Relaxed structures from a DFT study of these cases:
- an N vacancy with added O near the interface of SiO2 on the polar faces of GaN
- an N vacancy near the interface of SiO2 on the polar faces of GaN

They can include metastable forms and reference structures, such as a clean host or a free molecule. Learned potentials proposed many of the starting structures, and made any amorphous part.

A periodic cell (Ga79H6N74O74Si33, net moment 1 μB), relaxed in r2SCAN:
266
Lattice="11.4786 0 0 -0.4415 11.4701 0 0.483 -0.349 25.1699" pbc="T T T"
N 2.298 8.851 0.428
N 8.454 7.203 0.511
N 4.588 11.117 0.597
N 9.376 4.185 0.697
N 6.245 4.883 0.742
N 3.217 5.736 0.711
N 0.112 6.483 0.711
N 5.407 8.014 0.681
N 1.883 0.464 0.838
N 1.004 3.471 0.844
N 10.704 9.564 0.822
N 7.716 10.358 0.843
N 10.309 1.19 0.902
N 7.191 1.928 0.893
N 4.104 2.725 0.96
Ga 4.067 9.35 1.212
Ga 3.712 0.885 1.345
Ga 8.009 5.433 1.267
Ga 1.875 7.065 1.259
Ga 10.248 7.736 1.253
Ga 7.193 8.55 1.323
Ga 1.024 10.092 1.31
Ga 6.752 0.116 1.382
Ga 8.972 2.433 1.434
Ga 2.757 3.998 1.432
Ga 11.117 4.741 1.358
Ga 4.993 6.204 1.367
Ga 0.559 1.705 1.496
Ga 5.873 3.188 1.521
Ga 9.45 10.891 1.492
N 1.891 7.044 3.242
N 10.245 7.773 3.243
N 4.085 9.316 3.21
N 6.746 0.119 3.34
N 3.671 0.889 3.324
N 11.14 4.721 3.317
N 8.053 5.493 3.257
N 4.98 6.253 3.307
N 7.185 8.534 3.276
N 1.015 10.069 3.272
N 0.577 1.676 3.416
N 8.946 2.435 3.387
N 5.861 3.189 3.435
N 2.76 3.975 3.364
N 9.413 10.843 3.415
Ga 3.209 5.768 3.943
Ga 0.116 6.52 3.901
Ga 8.501 7.259 3.934
Ga 5.406 8.047 3.915
Ga 2.342 8.814 3.923
Ga 10.739 9.539 3.942
Ga 1.907 0.373 3.962
Ga 10.283 1.168 4.022
Ga 7.184 1.897 4.007
Ga 4.076 2.675 3.998
Ga 0.994 3.471 3.994
Ga 9.37 4.237 3.961
Ga 6.307 4.995 3.977
Ga 7.629 10.314 3.966
Ga 4.537 11.077 3.953
N 1.89 0.371 5.915
N 7.169 1.908 5.944
N 4.07 2.684 5.948
N 0.993 3.454 5.926
N 9.367 4.236 5.916
N 6.299 4.995 5.927
N 3.224 5.755 5.888
N 0.124 6.513 5.877
N 8.501 7.268 5.905
N 5.421 8.041 5.884
N 2.345 8.82 5.881
N 10.745 9.548 5.898
N 7.631 10.316 5.922
N 4.54 11.082 5.912
N 10.282 1.155 5.969
Ga 8.934 2.441 6.537
Ga 11.146 4.722 6.529
Ga 1.908 7.034 6.504
Ga 10.272 7.783 6.526
Ga 9.411 10.81 6.541
Ga 6.745 0.119 6.567
Ga 3.648 0.879 6.557
Ga 0.593 1.662 6.564
Ga 5.849 3.206 6.551
Ga 2.747 3.987 6.554
Ga 8.046 5.496 6.583
Ga 4.977 6.268 6.57
Ga 7.175 8.542 6.561
Ga 4.107 9.303 6.567
Ga 1.017 10.069 6.576
N 1.932 7.037 8.429
N 6.758 0.121 8.519
N 3.641 0.88 8.504
N 0.603 1.655 8.522
N 8.918 2.443 8.468
N 5.838 3.217 8.499
N 2.716 3.996 8.496
N 11.138 4.702 8.476
N 4.984 6.266 8.53
N 10.263 7.784 8.497
N 7.191 8.545 8.537
N 4.129 9.297 8.519
N 9.435 10.796 8.493
N 8.029 5.494 8.57
N 1.017 10.072 8.551
Ga 10.267 1.158 9.013
Ga 0.173 6.507 8.992
Ga 7.154 1.93 9.123
Ga 4.043 2.704 9.061
Ga 9.375 4.203 9.127
Ga 8.507 7.275 9.109
Ga 1.906 0.376 9.224
Ga 0.978 3.443 9.184
Ga 6.242 4.974 9.232
Ga 3.213 5.761 9.175
Ga 5.435 8.029 9.236
Ga 2.362 8.789 9.173
Ga 10.753 9.535 9.206
Ga 7.669 10.334 9.155
Ga 4.535 11.087 9.154
N 10.229 1.166 10.892
N 3.975 2.742 10.947
N 0.225 6.5 10.856
N 7.128 1.952 11.07
N 9.358 4.204 11.08
N 3.232 5.749 11.1
N 2.384 8.783 11.087
N 7.742 10.347 11.103
N 4.536 11.131 11.093
N 0.894 3.417 11.216
N 6.207 4.94 11.249
O 8.535 7.26 11.153
N 5.512 8.013 11.203
N 1.916 0.385 11.28
N 10.773 9.466 11.26
Ga 11.114 4.836 11.599
Ga 6.768 0.15 11.672
Ga 3.751 1.008 11.709
Ga 0.433 1.554 11.709
Ga 8.918 2.386 11.66
Ga 5.706 3.092 11.727
Ga 10.421 7.603 11.702
Ga 9.529 10.895 11.694
Ga 2.721 3.988 11.797
Ga 7.987 5.358 11.778
Ga 1.92 7.009 11.778
Ga 7.174 8.671 11.902
Ga 4.118 9.334 11.886
Ga 1.129 10.003 11.92
Ga 4.912 6.281 11.96
O 10.581 6.123 13.03
O 10.948 0.33 13.191
O 4.894 2.063 13.212
H 2.722 3.936 13.322
H 1.662 6.895 13.281
O 6.721 -0.108 13.43
O 8.947 2.019 13.434
O 8.146 5.452 13.555
O 7.474 8.969 13.67
O 1.415 9.759 13.69
O 4.803 6.397 13.789
Si 9.582 5.653 14.245
Si 9.825 0.952 14.261
Si 7.1 10.387 14.401
Si 4.965 2.438 14.813
O 8.513 11.15 14.791
O 6.061 3.659 14.88
O 10.123 4.292 14.906
O 3.141 8.085 14.958
Si 2.372 9.508 14.952
O 3.517 10.673 14.989
Si 3.941 6.694 15.125
O 3.512 2.92 15.343
O 2.84 5.497 15.328
O 9.635 6.869 15.305
O 10.589 1.727 15.456
O 0.972 3.561 15.648
O 5.445 1.21 15.738
O 6.095 10.24 15.677
Si 10.885 3.261 15.902
Si 2.495 4.039 15.927
O 7.401 5.838 16.048
Si 4.739 11.09 15.973
Si 6.778 4.32 16.178
O 1.52 9.592 16.315
O 4.814 6.799 16.532
Si 8.523 6.965 16.466
O 7.897 3.285 16.706
O 8.17 8.539 16.676
O 10.483 9.894 16.868
O 5.626 4.453 17.314
O 10.345 3.416 17.44
O 2.601 4.114 17.517
Si 0.479 9.608 17.517
Si 9.006 9.671 17.504
O 4.276 10.812 17.497
O 8.082 10.987 17.694
Si 5.271 5.95 17.857
O 9.125 6.497 17.891
Si 8.828 3.221 18.041
O 0.504 8.177 18.302
O 0.896 10.805 18.548
O 6.602 6.445 18.693
O 8.613 1.835 18.826
Si 2.739 4.876 18.917
O 4.052 5.836 18.905
Si 4.889 -0.159 19.027
Si 8.013 0.345 19.008
O 9.365 9.217 19.025
O 8.353 4.376 19.085
Si 8.135 5.986 19.074
O 6.422 0.329 19.175
O 1.452 5.815 19.207
O 3.976 1.164 19.268
Si 0.984 7.316 19.592
O 2.91 3.671 19.96
O 4.04 10.06 20.005
Si 1.195 -0.124 20.076
O 2.262 8.071 20.23
O 1.637 1.42 20.288
Si 3.123 2.109 20.284
Si 9.429 10.12 20.378
O 8.153 11.106 20.353
O 8.594 6.628 20.473
O 10.7 11.106 20.515
O 11.229 7.152 20.653
Si 2.879 9.392 20.937
O 1.701 10.493 21.064
Si 9.77 7.375 21.306
O 9.469 8.959 21.489
O 3.966 2.191 21.659
O 5.349 0.031 22.326
O 3.251 8.93 22.459
Si 4.834 1.471 22.797
O 9.67 6.755 22.827
O 5.733 8.953 23.399
O 4.92 4.462 23.502
O 11.063 4.581 23.535
O 1.128 7.64 23.495
O 6.051 2.23 23.565
O 9.775 2.221 23.614
O 8.365 4.411 23.627
O 2.326 5.034 23.554
O 6.975 6.554 23.649
O 1.117 1.182 23.719
O 7.788 -0.253 23.798
O 4.276 6.903 23.792
O 8.316 8.628 23.834
Si 2.293 8.696 23.768
O 9.911 10.644 23.822
Ga 5.6 10.693 23.773
O 3.696 1.033 23.939
Ga 0.761 5.893 23.919
Si 8.529 7.042 23.941
O 1.641 10.193 23.865
Si 9.791 3.761 24.041
Ga 6.605 3.997 23.961
Ga 10.854 0.886 24.097
Si 3.776 5.376 24.084
Si 5.736 7.552 24.08
Si 2.31 0.274 24.247
Si 8.444 10.163 24.241
H 7.646 1.547 25.037
H 1.497 3.069 24.99
H 11.129 9.335 24.975
H 4.665 2.4 25.115

A periodic cell (Ga79H6N74O74Si33, charge +1), relaxed in r2SCAN:
266
Lattice="11.4786 0 0 -0.4415 11.4701 0 0.483 -0.349 25.1699" pbc="T T T"
N 2.304 8.85 0.437
N 8.458 7.202 0.517
N 4.593 11.116 0.606
N 9.38 4.184 0.707
N 3.222 5.736 0.721
N 0.117 6.483 0.719
N 5.411 8.013 0.691
N 1.888 0.463 0.847
N 6.249 4.883 0.751
N 10.709 9.563 0.83
N 10.314 1.189 0.91
N 7.196 1.927 0.902
N 1.009 3.47 0.851
N 7.721 10.356 0.851
N 4.109 2.724 0.969
Ga 4.072 9.35 1.213
Ga 3.717 0.884 1.345
Ga 8.013 5.433 1.268
Ga 1.88 7.065 1.261
Ga 10.252 7.735 1.253
Ga 7.198 8.549 1.324
Ga 1.03 10.091 1.312
Ga 6.756 0.114 1.383
Ga 8.977 2.432 1.435
Ga 2.762 3.998 1.434
Ga 11.122 4.741 1.359
Ga 4.997 6.204 1.37
Ga 0.564 1.704 1.498
Ga 5.879 3.187 1.525
Ga 9.455 10.89 1.494
N 4.09 9.316 3.223
N 6.75 0.119 3.349
N 3.677 0.889 3.333
N 11.146 4.722 3.324
N 8.058 5.494 3.265
N 4.985 6.255 3.318
N 1.897 7.045 3.252
N 10.25 7.774 3.251
N 7.189 8.534 3.285
N 1.021 10.069 3.281
N 0.582 1.676 3.423
N 8.951 2.435 3.394
N 5.866 3.189 3.443
N 2.765 3.976 3.372
N 9.418 10.843 3.423
Ga 3.214 5.769 3.943
Ga 0.12 6.52 3.898
Ga 8.505 7.259 3.933
Ga 5.411 8.049 3.916
Ga 2.347 8.815 3.925
Ga 10.743 9.539 3.941
Ga 1.911 0.374 3.96
Ga 10.288 1.168 4.021
Ga 7.189 1.898 4.007
Ga 4.08 2.677 3.997
Ga 0.999 3.472 3.993
Ga 9.375 4.237 3.959
Ga 6.313 4.995 3.976
Ga 7.635 10.314 3.965
Ga 4.542 11.078 3.955
N 1.894 0.373 5.922
N 0.997 3.455 5.932
N 9.371 4.237 5.921
N 6.304 4.995 5.934
N 3.229 5.756 5.897
N 0.128 6.514 5.884
N 8.506 7.269 5.914
N 5.424 8.044 5.9
N 2.35 8.822 5.897
N 10.749 9.55 5.906
N 7.636 10.316 5.932
N 4.545 11.083 5.928
N 10.287 1.156 5.976
N 7.174 1.908 5.951
N 4.075 2.686 5.955
Ga 8.939 2.442 6.534
Ga 5.855 3.206 6.548
Ga 11.15 4.722 6.526
Ga 1.91 7.032 6.499
Ga 10.277 7.784 6.522
Ga 9.416 10.812 6.539
Ga 6.753 0.121 6.562
Ga 3.65 0.885 6.551
Ga 0.597 1.665 6.561
Ga 2.751 3.987 6.551
Ga 8.052 5.495 6.578
Ga 4.981 6.265 6.564
Ga 7.184 8.543 6.555
Ga 4.11 9.305 6.567
Ga 1.018 10.074 6.571
N 1.933 7.035 8.435
N 6.766 0.124 8.529
N 3.643 0.888 8.51
N 0.609 1.657 8.527
N 8.922 2.443 8.472
N 5.843 3.215 8.504
N 2.72 4 8.501
N 11.142 4.702 8.48
N 4.989 6.263 8.538
N 10.269 7.787 8.503
N 7.2 8.546 8.549
N 9.437 10.798 8.499
N 8.034 5.495 8.575
N 4.13 9.302 8.554
N 1.016 10.078 8.562
Ga 10.274 1.161 9.011
Ga 0.17 6.503 8.991
Ga 7.162 1.935 9.124
Ga 4.047 2.714 9.061
Ga 9.38 4.203 9.124
Ga 8.518 7.272 9.103
Ga 2.338 8.783 9.144
Ga 4.544 11.121 9.123
Ga 1.909 0.385 9.227
Ga 0.981 3.446 9.183
Ga 6.253 4.968 9.227
Ga 3.215 5.76 9.176
Ga 5.456 8.014 9.199
Ga 10.749 9.538 9.205
Ga 7.678 10.337 9.161
N 10.237 1.169 10.892
N 3.983 2.745 10.949
N 0.227 6.507 10.858
N 7.126 1.947 11.078
N 9.36 4.203 11.081
N 3.232 5.755 11.105
N 2.378 8.784 11.101
N 7.75 10.346 11.115
N 4.535 11.141 11.11
N 0.898 3.422 11.221
N 6.211 4.946 11.247
O 8.523 7.27 11.161
N 5.5 8.035 11.235
N 1.925 0.393 11.292
N 10.778 9.464 11.267
Ga 4.13 9.335 11.491
Ga 11.114 4.837 11.603
Ga 6.795 0.156 11.7
Ga 3.745 1.034 11.748
Ga 0.435 1.564 11.716
Ga 8.925 2.387 11.659
Ga 5.71 3.095 11.731
Ga 10.42 7.602 11.714
Ga 9.539 10.902 11.698
Ga 2.722 3.987 11.8
Ga 7.992 5.353 11.783
Ga 1.908 6.986 11.793
Ga 7.21 8.669 11.92
Ga 1.107 10.026 11.934
Ga 4.909 6.253 11.974
O 10.573 6.124 13.025
O 10.952 0.327 13.191
O 4.894 2.03 13.209
H 2.749 3.934 13.323
H 1.651 6.909 13.295
O 8.907 1.971 13.422
O 6.202 11.221 13.422
O 8.143 5.447 13.555
O 7.476 8.907 13.695
O 1.461 9.764 13.678
O 4.827 6.381 13.79
Si 9.582 5.641 14.247
Si 9.814 0.933 14.258
Si 7.092 10.329 14.42
Si 4.964 2.423 14.817
O 8.499 11.121 14.755
O 6.06 3.644 14.863
O 10.127 4.265 14.868
O 3.177 8.079 14.881
Si 2.393 9.494 14.955
O 3.552 10.645 14.96
Si 3.951 6.679 15.121
O 3.511 2.908 15.334
O 2.844 5.487 15.311
O 9.649 6.845 15.312
O 10.575 1.714 15.446
O 0.972 3.546 15.627
O 5.455 1.191 15.728
O 6.106 10.215 15.709
Si 10.884 3.248 15.89
Si 2.492 4.03 15.921
O 7.4 5.833 16.035
Si 4.748 11.074 15.981
Si 6.776 4.315 16.165
O 1.549 9.553 16.315
O 4.807 6.802 16.529
Si 8.527 6.953 16.468
O 7.894 3.281 16.691
O 8.188 8.531 16.662
O 10.508 9.869 16.852
O 5.614 4.45 17.288
O 10.34 3.415 17.421
O 2.59 4.113 17.507
Si 0.498 9.584 17.518
Si 9.031 9.656 17.496
O 4.249 10.804 17.49
O 8.117 10.979 17.673
Si 5.269 5.943 17.853
O 9.123 6.486 17.892
Si 8.824 3.214 18.029
O 0.518 8.155 18.3
O 0.913 10.786 18.541
O 6.601 6.431 18.684
O 8.613 1.824 18.805
Si 2.737 4.864 18.916
O 4.048 5.827 18.895
Si 4.893 -0.178 19.025
Si 8.026 0.328 18.986
O 9.385 9.203 19.015
O 6.434 0.293 19.136
O 8.348 4.364 19.076
Si 8.133 5.973 19.075
O 1.451 5.797 19.217
O 3.996 1.151 19.279
Si 0.989 7.3 19.6
O 2.922 3.654 19.948
O 4.049 10.04 20.002
Si 1.206 -0.139 20.07
O 2.268 8.055 20.236
O 1.647 1.406 20.277
Si 3.131 2.095 20.286
O 8.163 11.094 20.334
Si 9.437 10.107 20.37
O 8.594 6.614 20.473
O 10.711 11.09 20.505
O 11.228 7.144 20.655
Si 2.887 9.378 20.938
O 1.711 10.481 21.061
Si 9.768 7.365 21.306
O 9.463 8.95 21.484
O 3.961 2.187 21.668
O 5.353 0.032 22.327
O 3.257 8.924 22.463
Si 4.836 1.471 22.802
O 9.67 6.75 22.829
O 5.736 8.953 23.409
O 4.924 4.462 23.51
O 11.068 4.579 23.546
O 1.131 7.639 23.505
O 6.053 2.229 23.573
O 9.775 2.219 23.627
O 8.37 4.414 23.64
O 2.33 5.031 23.565
O 1.123 1.183 23.731
O 6.976 6.552 23.657
O 7.793 -0.254 23.809
O 4.278 6.904 23.803
O 8.321 8.625 23.842
Si 2.298 8.694 23.77
O 9.918 10.641 23.832
Ga 5.605 10.694 23.772
Ga 0.765 5.892 23.922
Si 8.532 7.038 23.943
O 1.648 10.191 23.873
O 3.704 1.027 23.95
Si 9.795 3.76 24.048
Ga 6.609 3.996 23.963
Ga 10.858 0.884 24.1
Si 3.78 5.375 24.09
Si 5.739 7.551 24.086
Si 8.449 10.161 24.246
Si 2.316 0.272 24.253
H 7.65 1.547 25.045
H 1.502 3.068 24.997
H 11.135 9.335 24.983
H 4.673 2.399 25.123

A periodic cell (Ga79H6N74O74Si33, charge +1), relaxed in r2SCAN:
266
Lattice="11.4786 0 0 -0.4415 11.4701 0 0.483 -0.349 25.1699" pbc="T T T"
N 8.437 7.215 0.515
N 2.278 8.861 0.451
N 4.568 11.122 0.612
N 9.354 4.196 0.717
N 3.196 5.747 0.732
N 0.093 6.494 0.728
N 5.387 8.02 0.701
N 6.223 4.894 0.761
N 10.684 9.573 0.838
N 7.696 10.359 0.846
N 1.86 0.472 0.861
N 10.288 1.201 0.92
N 7.17 1.937 0.909
N 0.983 3.482 0.864
N 4.081 2.738 0.98
Ga 4.046 9.358 1.224
Ga 3.692 0.895 1.349
Ga 7.988 5.447 1.274
Ga 1.854 7.075 1.274
Ga 10.226 7.746 1.259
Ga 7.174 8.556 1.329
Ga 1.002 10.101 1.327
Ga 6.733 0.122 1.383
Ga 8.949 2.444 1.443
Ga 11.096 4.753 1.369
Ga 4.97 6.213 1.383
Ga 0.538 1.716 1.509
Ga 5.852 3.198 1.534
Ga 2.735 4.012 1.451
Ga 9.427 10.9 1.495
N 4.055 9.327 3.234
N 3.648 0.904 3.339
N 11.116 4.736 3.334
N 8.028 5.508 3.275
N 4.951 6.265 3.33
N 1.865 7.057 3.265
N 10.219 7.785 3.259
N 7.157 8.546 3.292
N 0.99 10.079 3.295
N 6.719 0.134 3.351
N 0.553 1.691 3.435
N 8.919 2.451 3.402
N 2.735 3.992 3.39
N 9.386 10.856 3.424
N 5.837 3.204 3.452
Ga 0.089 6.533 3.911
Ga 8.475 7.272 3.944
Ga 5.376 8.059 3.924
Ga 2.313 8.822 3.943
Ga 10.709 9.551 3.948
Ga 1.883 0.387 3.965
Ga 10.255 1.182 4.024
Ga 7.159 1.912 4.014
Ga 4.052 2.69 4.007
Ga 0.967 3.488 4.008
Ga 9.347 4.252 3.969
Ga 6.282 5.01 3.987
Ga 3.181 5.786 3.965
Ga 7.602 10.33 3.965
Ga 4.51 11.091 3.959
N 1.864 0.385 5.925
N 0.963 3.475 5.948
N 9.344 4.253 5.932
N 6.268 5.015 5.947
N 3.189 5.779 5.924
N 0.091 6.528 5.896
N 8.469 7.287 5.928
N 5.378 8.055 5.907
N 2.306 8.826 5.92
N 10.71 9.564 5.911
N 7.596 10.339 5.928
N 4.508 11.097 5.933
N 10.249 1.171 5.978
N 7.14 1.929 5.96
N 4.047 2.703 5.966
Ga 8.907 2.461 6.544
Ga 1.857 7.039 6.544
Ga 10.248 7.798 6.535
Ga 7.135 8.568 6.543
Ga 9.376 10.828 6.537
Ga 6.714 0.142 6.565
Ga 3.617 0.903 6.558
Ga 0.561 1.675 6.556
Ga 5.825 3.228 6.565
Ga 2.721 4.003 6.563
Ga 11.117 4.745 6.555
Ga 8.021 5.504 6.585
Ga 4.945 6.278 6.589
Ga 4.067 9.321 6.575
Ga 0.977 10.09 6.577
N 6.719 0.153 8.531
N 3.61 0.912 8.517
N 0.573 1.66 8.511
N 8.892 2.467 8.482
N 5.822 3.249 8.526
N 2.699 4.017 8.506
N 11.115 4.726 8.515
N 1.854 7.036 8.495
N 10.228 7.804 8.517
N 7.129 8.582 8.524
N 9.388 10.815 8.497
N 8.011 5.507 8.583
N 4.951 6.272 8.577
N 4.072 9.321 8.56
N 0.966 10.095 8.564
Ga 10.239 1.177 9.005
Ga 8.45 7.311 9.042
Ga 7.133 1.958 9.135
Ga 4.027 2.737 9.073
Ga 0.092 6.518 9.102
Ga 4.503 11.138 9.131
Ga 1.874 0.398 9.224
Ga 0.963 3.443 9.167
Ga 9.362 4.217 9.16
Ga 3.165 5.772 9.212
Ga 5.398 8.041 9.205
Ga 2.279 8.8 9.155
Ga 10.698 9.56 9.206
Ga 7.627 10.364 9.152
Ga 6.247 4.996 9.261
N 10.207 1.185 10.885
N 3.996 2.781 10.959
N 0.057 6.519 11.016
O 8.377 7.359 11.026
N 7.105 1.971 11.088
N 0.926 3.375 11.143
N 9.363 4.204 11.127
N 3.16 5.779 11.149
N 2.3 8.801 11.097
N 7.691 10.387 11.103
N 4.495 11.156 11.122
N 5.417 8.065 11.239
N 1.904 0.392 11.281
N 6.269 5.002 11.349
N 10.702 9.48 11.277
Ga 4.042 9.357 11.499
Ga 6.747 0.188 11.707
Ga 3.717 1.064 11.746
Ga 0.422 1.56 11.687
Ga 8.902 2.393 11.67
Ga 11.172 4.732 11.701
Ga 10.189 7.644 11.7
Ga 9.486 10.93 11.689
Ga 5.714 3.128 11.765
Ga 2.691 3.981 11.811
Ga 8.088 5.47 11.791
Ga 1.814 7.018 11.856
Ga 7.11 8.73 11.897
Ga 1.046 10.038 11.947
Ga 4.867 6.276 11.983
O 9.189 6.229 13.114
O 10.955 0.325 13.167
O 4.892 2.047 13.212
H 2.71 3.879 13.328
O 6.649 -0.18 13.441
O 8.929 1.979 13.435
O 0.053 5.226 13.431
H 1.666 7.13 13.358
O 7.416 8.935 13.669
O 1.482 9.831 13.683
O 4.874 6.315 13.8
Si 9.837 0.926 14.254
Si 10.226 5.568 14.28
Si 7.085 10.361 14.415
O 8.52 11.107 14.733
Si 4.998 2.471 14.808
O 6.186 3.625 14.776
O 3.301 8.145 14.763
Si 2.449 9.519 14.924
O 9.893 4.179 15.047
O 3.566 10.707 14.956
Si 3.985 6.713 15.098
O 3.557 3.023 15.302
O 2.823 5.578 15.329
O 10.624 1.669 15.448
O 10.141 6.739 15.4
O 0.937 3.603 15.666
O 6.119 10.264 15.722
O 5.445 1.246 15.755
O 7.674 5.776 15.782
Si 10.864 3.202 15.941
Si 2.479 4.094 15.898
Si 4.754 11.12 15.989
Si 6.931 4.316 16.063
O 1.648 9.451 16.309
Si 8.821 6.839 16.36
O 4.865 6.874 16.486
O 8.43 8.415 16.532
O 7.917 3.22 16.709
O 10.629 9.88 16.863
O 5.736 4.54 17.132
Si 9.142 9.578 17.443
O 10.368 3.305 17.494
O 2.637 4.127 17.482
Si 0.611 9.553 17.52
O 4.235 10.814 17.485
O 8.182 10.872 17.633
Si 5.357 5.984 17.773
O 9.234 6.346 17.839
Si 8.832 3.141 18.055
O 0.586 8.141 18.333
O 1.07 10.76 18.515
O 6.706 6.453 18.582
O 8.613 1.737 18.798
O 4.158 5.809 18.832
Si 8.074 0.222 18.945
Si 2.833 4.863 18.887
Si 4.927 -0.217 19.029
Si 8.202 5.928 19.022
O 9.443 9.101 18.969
O 6.487 0.174 19.1
O 8.346 4.308 19.084
O 1.559 5.794 19.227
O 4.087 1.139 19.322
Si 1.05 7.273 19.629
O 3.028 3.649 19.91
Si 1.275 -0.145 20.026
O 4.076 10.008 20.01
O 1.691 1.41 20.218
Si 3.18 2.092 20.279
O 2.297 8.047 20.298
Si 9.51 10.034 20.308
O 8.219 10.997 20.291
O 8.653 6.585 20.418
O 10.768 11.044 20.39
O 11.281 7.063 20.665
Si 2.913 9.384 20.971
O 1.752 10.507 21.071
Si 9.812 7.316 21.289
O 9.556 8.91 21.452
O 3.934 2.194 21.701
O 5.341 0.039 22.332
O 3.261 8.956 22.509
Si 4.818 1.471 22.822
O 9.652 6.726 22.817
O 5.741 8.957 23.42
O 4.904 4.469 23.522
O 1.118 7.645 23.509
O 6.029 2.232 23.597
O 9.753 2.228 23.635
O 8.346 4.417 23.648
O 11.051 4.583 23.561
O 2.311 5.038 23.573
O 1.105 1.199 23.743
O 6.963 6.564 23.663
O 7.773 -0.245 23.812
O 4.263 6.91 23.812
O 8.336 8.636 23.812
Si 2.274 8.708 23.792
Ga 5.586 10.697 23.779
O 9.901 10.658 23.834
Ga 0.747 5.899 23.931
Si 8.521 7.049 23.933
O 1.604 10.197 23.888
O 3.69 1.012 23.968
Ga 6.587 4.002 23.976
Ga 10.839 0.899 24.11
Si 9.773 3.769 24.058
Si 3.759 5.383 24.1
Si 5.723 7.556 24.096
Si 8.433 10.169 24.239
Si 2.289 0.277 24.266
H 1.479 3.08 25.01
H 11.115 9.345 24.991
H 7.623 1.56 25.052
H 4.644 2.419 25.135
